Relaxed structures from a DFT study of a free-standing 0.96 nm diameter [111] nanowire of RhAl (Pm-3m); 28 atoms per repeat

They can include metastable forms, forms that only their symmetry keeps from distorting, and reference structures, such as a clean host or a free molecule. Many lattices were held, and may come from another functional.

A wire (14 Al and 14 Rh atoms), relaxed in PBEsol:
28
Lattice="5.157 0 0 0 19.8 0 0 -9.9 17.1473" pbc="T F F"
Al 4.27 4.357 5.382
Al 2.51 2 5.486
Rh 1.686 4.354 5.477
Al 0.896 6.732 5.487
Rh 3.501 6.698 5.546
Rh 5.059 2.023 5.556
Rh 1.817 0.873 7.548
Al 0.86 3.15 7.534
Al 2.56 5.569 7.502
Rh 1.686 7.93 7.542
Al 4.27 8.011 7.492
Al 4.367 0.801 7.563
Rh 3.438 3.214 7.571
Rh 5.15 5.532 7.565
Rh 0.032 1.97 9.605
Al 4.316 4.331 9.645
Rh 1.726 4.368 9.583
Rh 3.438 6.686 9.576
Al 0.86 6.75 9.613
Rh 5.059 9.027 9.599
Al 2.51 9.099 9.585
Al 2.606 1.889 9.656
Rh 3.375 3.202 11.601
Rh 1.817 7.877 11.592
Al 0.823 3.168 11.66
Rh 0.032 5.546 11.67
Al 4.367 7.9 11.661
Al 2.606 5.543 11.765

A wire (14 Al and 14 Rh atoms), relaxed in r2SCAN:
28
Lattice="5.157 0 0 0 19.8 0 0 -9.9 17.1473" pbc="T F F"
Al 4.268 4.357 5.391
Al 2.51 2.001 5.494
Rh 5.052 2.014 5.54
Rh 1.683 4.35 5.463
Al 0.89 6.727 5.495
Rh 3.508 6.707 5.53
Rh 1.825 0.854 7.547
Al 0.86 3.137 7.527
Al 2.556 5.575 7.49
Rh 1.683 7.944 7.538
Al 4.268 8.003 7.496
Al 4.368 0.808 7.56
Rh 3.438 3.216 7.573
Rh 5.152 5.531 7.568
Rh 0.036 1.956 9.609
Rh 1.723 4.369 9.58
Rh 3.438 6.684 9.575
Al 0.86 6.763 9.62
Rh 5.052 9.046 9.6
Al 2.51 9.092 9.588
Al 2.609 1.897 9.651
Al 4.318 4.325 9.657
Rh 3.366 3.192 11.618
Rh 1.825 7.886 11.608
Al 0.826 3.173 11.652
Rh 0.035 5.55 11.684
Al 4.368 7.899 11.653
Al 2.609 5.543 11.757
